Relaxed point defects in SiBe2O4 (I-42d)

Each is one defect in a periodic cell, named by the atoms that it adds and removes. Nearby atoms may have rearranged, and its site needn't be the most stable one. Unless it was free, the lattice is the bulk crystal's, which may come from another functional.

One interstitial Na atom (Be32NaO64Si16, charge +1), loosely relaxed in r2SCAN:
113
Lattice="6.1408 -6.1408 6.0182 6.1408 6.1408 6.0182 -6.1408 -6.1408 6.0182" pbc="T T T"
Na 0.001 0.001 0.031
O 0.18 -1.326 2.025
Si 0.001 0.002 2.993
O 1.317 -3.236 3.563
O -1.343 -2.858 3.573
Be 2.318 1.529 3.748
Be 3.818 -1.526 3.768
O 1.333 0.192 3.911
Si -0.01 -3.047 4.508
O -2.851 -4.373 5.099
O 3.174 -4.349 5.08
O 2.854 -1.699 5.093
O 3.241 1.706 5.087
Be -1.515 -5.376 5.27
Be 1.521 -0.738 5.265
Be 4.588 0.736 5.277
O -0.196 -4.386 5.431
O 0.189 -1.712 5.438
Si -3.021 -3.026 6.014
Si 3.029 -3.019 6.036
O 4.262 -6.364 6.562
O -1.671 -6.341 6.603
O -4.26 -5.916 6.563
O 1.672 -5.937 6.603
O 4.388 -0.194 6.62
O 1.714 0.19 6.612
Be 0.73 -4.586 6.775
Be 6.972 -4.365 6.844
Be -0.739 -1.519 6.787
Be 5.376 -1.513 6.782
Be 6.903 1.517 6.78
Be 5.303 4.371 6.846
O 1.703 -3.242 6.964
O -1.7 -2.852 6.957
O 4.375 -2.851 6.952
O 4.348 3.173 6.971
Si -2.992 -6.138 7.543
Si 2.992 -6.145 7.543
Si 3.049 -0.007 7.544
O 5.959 -4.813 8.042
O 0.199 -7.486 8.116
O -0.2 -4.794 8.119
O 0.191 -1.333 8.141
O 6.343 -1.333 8.109
O 5.938 1.336 8.109
Be -1.528 -3.815 8.283
Be 4.581 -3.829 8.256
Be 1.527 -2.317 8.303
Be 7.706 -2.256 8.316
Be 4.575 2.258 8.316
Be 7.699 3.832 8.255
O -3.255 -7.476 8.448
O 3.254 -4.804 8.446
O 2.852 -7.49 8.458
O -2.854 -4.789 8.456
O 2.861 -1.342 8.477
O 3.237 1.319 8.488
Si 0 -6.142 9.035
Si 6.14 0.002 9.035
Si 0 0 9.06
O 1.337 -9.395 9.622
O -1.351 -8.993 9.614
O 1.349 -3.287 9.614
O 7.483 -3.279 9.592
O -1.337 -2.885 9.622
O 4.822 -2.903 9.58
Be 3.823 -7.667 9.767
Be 2.324 -4.611 9.786
Be 3.882 -1.564 9.754
Be 9.972 -1.557 9.812
Be 2.311 1.559 9.813
Be 8.399 1.568 9.755
O 4.807 -6.329 9.928
O -1.347 -6.337 9.953
O 1.345 -5.938 9.953
O 4.806 -0.202 9.96
O 1.328 0.185 10.025
O 7.475 0.205 9.96
Si -0.002 -9.13 10.524
Si 0.002 -3.141 10.527
Si 6.148 -3.09 10.525
O 2.898 -7.841 11.105
O 3.286 -4.438 11.113
O 2.966 -1.788 11.097
O 8.991 -1.764 11.115
Be 1.769 -0.826 11.225
Be 10.511 0.828 11.224
Be 1.551 -6.872 11.295
Be 4.619 -5.4 11.283
Be 7.655 -0.761 11.289
O 6.337 -1.751 11.448
O -0.223 -10.401 11.502
O 0.2 -7.812 11.468
O -0.202 -4.464 11.465
O 5.951 -4.426 11.457
O 0.223 -1.868 11.504
Si 9.159 -3.109 12.033
Si 3.111 -3.115 12.054
O 4.426 -6.328 12.63
O 1.751 -5.943 12.638
Be 6.878 -4.62 12.805
Be 5.408 -1.552 12.792
O 1.79 -9.311 12.989
O 1.765 -3.287 12.971
O 7.839 -3.286 12.975
O 4.437 -2.897 12.982
Si 3.091 -6.133 13.561
O 5.949 -4.806 14.16
Be 4.612 -3.821 14.321
Be 7.667 -2.323 14.301
O 2.903 -7.457 14.508
O 3.279 -4.796 14.494
O 4.812 -6.32 16.044

One interstitial Na atom (Be32NaO64Si16, charge -1), relaxed in r2SCAN:
113
Lattice="6.1408 -6.1408 6.0182 6.1408 6.1408 6.0182 -6.1408 -6.1408 6.0182" pbc="T T T"
Na 0.705 -0.475 2.087
O 1.376 -3.34 3.674
O -1.318 -2.872 3.704
Be 3.781 -1.51 3.725
Be 2.336 1.589 3.718
O 1.282 0.317 3.958
Si 0.034 -3.057 4.59
O 3.238 1.707 5.039
O -2.856 -4.406 5.114
O 3.291 -4.422 5.125
O 2.844 -1.696 5.054
Be -1.502 -5.35 5.252
Be 1.504 -0.684 5.265
Be 4.582 0.763 5.252
O -0.164 -4.41 5.492
O 0.227 -1.711 5.495
Si -3.044 -3.055 6.008
Si 3.063 -3.036 5.979
O -4.362 -5.919 6.53
O 4.485 -6.407 6.594
O -1.673 -6.349 6.574
O 1.774 -5.982 6.603
O 4.388 -0.16 6.584
O 1.709 0.218 6.603
Be 5.333 4.393 6.633
Be 5.379 -1.474 6.744
Be 0.805 -4.636 6.785
Be -0.734 -1.533 6.814
O 4.313 3.185 6.822
O 1.752 -3.268 6.934
O -1.712 -2.866 6.949
O 4.398 -2.796 6.887
Si 3.14 -6.165 7.508
Si -3.011 -6.147 7.465
Si 3.052 0.053 7.534
O 5.922 -4.735 7.949
O 6.181 3.905 7.86
O 0.23 -7.487 8.102
O -0.172 -4.811 8.103
O 0.202 -1.344 8.142
O 6.343 -1.304 8.066
O 6.03 1.336 8.057
Be 4.573 -3.67 8.23
Be 5.115 2.738 8.166
Be 7.616 3.457 8.208
Be 1.597 -8.446 8.298
Be -1.517 -3.838 8.254
Be 1.562 -2.3 8.263
Be 7.667 -2.296 8.286
O -3.358 -7.457 8.408
O -2.857 -4.809 8.398
O 3.318 -4.797 8.41
O 2.844 -1.31 8.429
O 2.948 -7.478 8.468
O 3.176 1.327 8.476
Si 0.021 -6.153 9.025
Si 6.137 0.018 9.014
Si -0.005 -0.022 9.094
O 4.715 -2.663 9.535
O 1.352 -9.374 9.625
O -1.371 -8.979 9.606
Si 5.92 -5.157 9.58
O 1.383 -3.297 9.571
O 7.544 -3.194 9.608
O -1.335 -2.907 9.587
Be 2.371 -4.62 9.746
Be 3.909 -7.647 9.809
Be 9.952 -1.567 9.8
Be 3.798 -1.427 9.757
Be 2.339 1.542 9.768
Be 8.461 1.465 9.85
O -1.345 -6.334 9.921
O 1.373 -5.951 9.937
O 4.804 -0.119 9.943
O 4.833 -6.307 10.044
O 1.336 0.191 9.994
O 7.465 0.163 9.974
Si -0.01 -9.178 10.502
Si 6.023 -3.208 10.475
Si 0.03 -3.116 10.473
O 2.909 -7.857 11.11
O 3.333 -4.403 11.07
O 2.881 -1.715 11.115
O 8.988 -1.748 11.107
Be 1.574 -6.917 11.261
Be 1.553 -0.775 11.25
Be 7.627 -0.836 11.276
Be 10.769 0.738 11.306
O -0.201 -10.523 11.415
O 0.199 -7.842 11.432
O -0.179 -4.442 11.413
O 0.227 -1.769 11.371
O 6.303 -1.812 11.421
Be 4.595 -5.372 11.458
O 5.872 -4.357 11.803
Si 3.132 -3.069 11.993
Si 9.116 -3.119 11.993
O 1.775 -5.989 12.588
Be 0.767 -10.66 12.714
O 4.414 -6.356 12.699
Be 0.8 -4.68 12.716
Be 5.436 -1.579 12.762
O 1.746 -9.371 12.938
Be 6.894 -4.584 12.938
O 1.848 -3.438 12.888
O 7.848 -3.252 12.997
O 4.381 -2.832 13.017
Si 3.061 -6.156 13.585
O 5.929 -4.795 14.258
Be 4.587 -3.826 14.325
O 2.874 -7.492 14.49
O 3.258 -4.826 14.52
O 4.783 -6.375 16.01

One interstitial Na atom (Be32NaO64Si16, atomic moments summing to 0.7 μB), loosely relaxed in r2SCAN:
113
Lattice="6.1408 -6.1408 6.0182 6.1408 6.1408 6.0182 -6.1408 -6.1408 6.0182" pbc="T T T"
Na 0.653 -0.462 2.084
O 1.378 -3.334 3.674
O -1.32 -2.863 3.705
Be 3.792 -1.525 3.725
Be 2.379 1.571 3.728
O 1.312 0.31 3.978
Si 0.033 -3.062 4.587
O 3.248 1.713 5.042
O -2.865 -4.408 5.114
O 3.3 -4.425 5.123
O 2.858 -1.711 5.059
Be -1.51 -5.35 5.253
Be 1.536 -0.73 5.281
Be 4.593 0.76 5.259
O -0.169 -4.415 5.49
O 0.225 -1.707 5.485
Si -3.046 -3.056 6.006
Si 3.071 -3.049 5.987
O -4.384 -5.912 6.543
O 4.502 -6.394 6.609
O -1.691 -6.348 6.58
O 1.786 -5.969 6.604
O 4.394 -0.168 6.588
O 1.721 0.205 6.595
Be 5.337 4.392 6.633
Be 5.374 -1.483 6.749
Be 0.803 -4.628 6.786
Be -0.737 -1.539 6.805
O 4.306 3.193 6.831
O 1.752 -3.266 6.933
O -1.715 -2.865 6.946
O 4.4 -2.813 6.908
Si 3.145 -6.166 7.514
Si -3.027 -6.147 7.471
Si 3.062 0.046 7.542
O 6.18 3.894 7.857
O 0.223 -7.482 8.1
O -0.176 -4.811 8.1
O 5.928 -4.691 8.075
O 0.204 -1.345 8.125
O 6.335 -1.315 8.087
O 6.024 1.339 8.06
Be 4.563 -3.711 8.225
Be 5.106 2.735 8.169
Be 7.622 3.475 8.212
Be 1.578 -8.453 8.291
Be -1.515 -3.836 8.25
Be 1.56 -2.302 8.26
Be 7.669 -2.28 8.265
O -3.354 -7.469 8.403
O -2.868 -4.808 8.407
O 3.31 -4.799 8.417
O 2.862 -1.322 8.438
O 2.941 -7.485 8.464
O 3.175 1.33 8.47
Si 0.013 -6.149 9.027
Si 6.139 0.027 9.017
Si 0.001 -0.014 9.061
O 1.34 -9.384 9.615
O -1.359 -8.998 9.596
O 1.374 -3.292 9.567
O 7.501 -3.215 9.623
O -1.336 -2.902 9.583
O 4.743 -2.735 9.582
Si 5.977 -5.169 9.7
Be 2.338 -4.62 9.736
Be 3.891 -7.662 9.8
Be 9.97 -1.558 9.795
Be 3.796 -1.442 9.765
Be 2.333 1.543 9.764
Be 8.47 1.482 9.843
O -1.35 -6.338 9.925
O 1.364 -5.954 9.939
O 4.805 -0.142 9.946
O 1.326 0.2 9.982
O 7.473 0.177 9.97
O 4.822 -6.264 10.052
Si -0.009 -9.185 10.513
Si 0.025 -3.111 10.475
Si 6.08 -3.048 10.501
O 2.903 -7.856 11.106
O 3.3 -4.409 11.062
O 2.879 -1.714 11.111
O 8.992 -1.742 11.097
Be 1.538 -0.766 11.247
Be 1.561 -6.919 11.265
Be 7.675 -0.772 11.287
Be 10.779 0.74 11.305
O 0.194 -7.848 11.441
Be 4.473 -5.425 11.427
O -0.179 -4.437 11.416
O 0.223 -1.764 11.37
O -0.197 -10.519 11.451
O 6.323 -1.737 11.453
O 5.912 -4.411 11.577
Si 3.126 -3.071 11.989
Si 9.123 -3.111 11.992
O 1.766 -5.993 12.597
Be 0.765 -10.649 12.75
O 4.401 -6.351 12.689
Be 0.797 -4.673 12.721
Be 5.417 -1.545 12.794
Be 6.918 -4.617 12.882
O 1.853 -3.433 12.894
O 1.748 -9.367 12.953
O 7.819 -3.262 12.958
O 4.427 -2.873 12.964
Si 3.052 -6.156 13.594
O 5.935 -4.809 14.169
Be 4.598 -3.837 14.312
O 2.869 -7.496 14.496
O 3.265 -4.822 14.515
O 4.797 -6.357 15.993
